Relaxed crystal structures

Co16Ni13 (I-43m), relaxed in r2SCAN:
{"group": "I-43m", "cell": {"a": 8.563}, "sites": [["Co", "8c", 0.1778, 0.1778, 0.1778], ["Co", "24g", 0.0909, 0.0909, 0.7191], ["Ni", "2a", 0, 0, 0], ["Ni", "24g", 0.1419, 0.1419, 0.4598]]}

Co3Ni (P4/nmm), relaxed in r2SCAN:
{"group": "P4/nmm", "origin": 2, "cell": {"a": 2.473, "c": 14.027}, "sites": [["Ni", "2c", 0.25, 0.25, 0.0628], ["Co", "2c", 0.25, 0.25, 0.8134], ["Co", "2c", 0.25, 0.25, 0.3112], ["Co", "2c", 0.25, 0.25, 0.5632]]}

CoNi2 (P-3m1), relaxed in r2SCAN:
{"group": "P-3m1", "cell": {"a": 2.461, "c": 18.16}, "sites": [["Co", "1a", 0, 0, 0], ["Co", "2d", "1/3", "2/3", 0.1116], ["Ni", "2d", "1/3", "2/3", 0.777], ["Ni", "2c", 0, 0, 0.3343], ["Ni", "2d", "1/3", "2/3", 0.4448]]}

CoNi (P4/nmm), relaxed in r2SCAN:
{"group": "P4/nmm", "origin": 2, "cell": {"a": 2.47, "c": 6.959}, "sites": [["Ni", "2c", 0.25, 0.25, 0.1264], ["Co", "2c", 0.25, 0.25, 0.6241]]}

Co3Ni (Pmma), relaxed in r2SCAN:
{"group": "Pmma", "cell": {"a": 4, "b": 2.456, "c": 8.65}, "sites": [["Ni", "2e", 0.25, 0, 0.0814], ["Co", "2f", 0.25, 0.5, 0.3306], ["Co", "2e", 0.25, 0, 0.5805], ["Co", "2f", 0.25, 0.5, 0.8307]]}
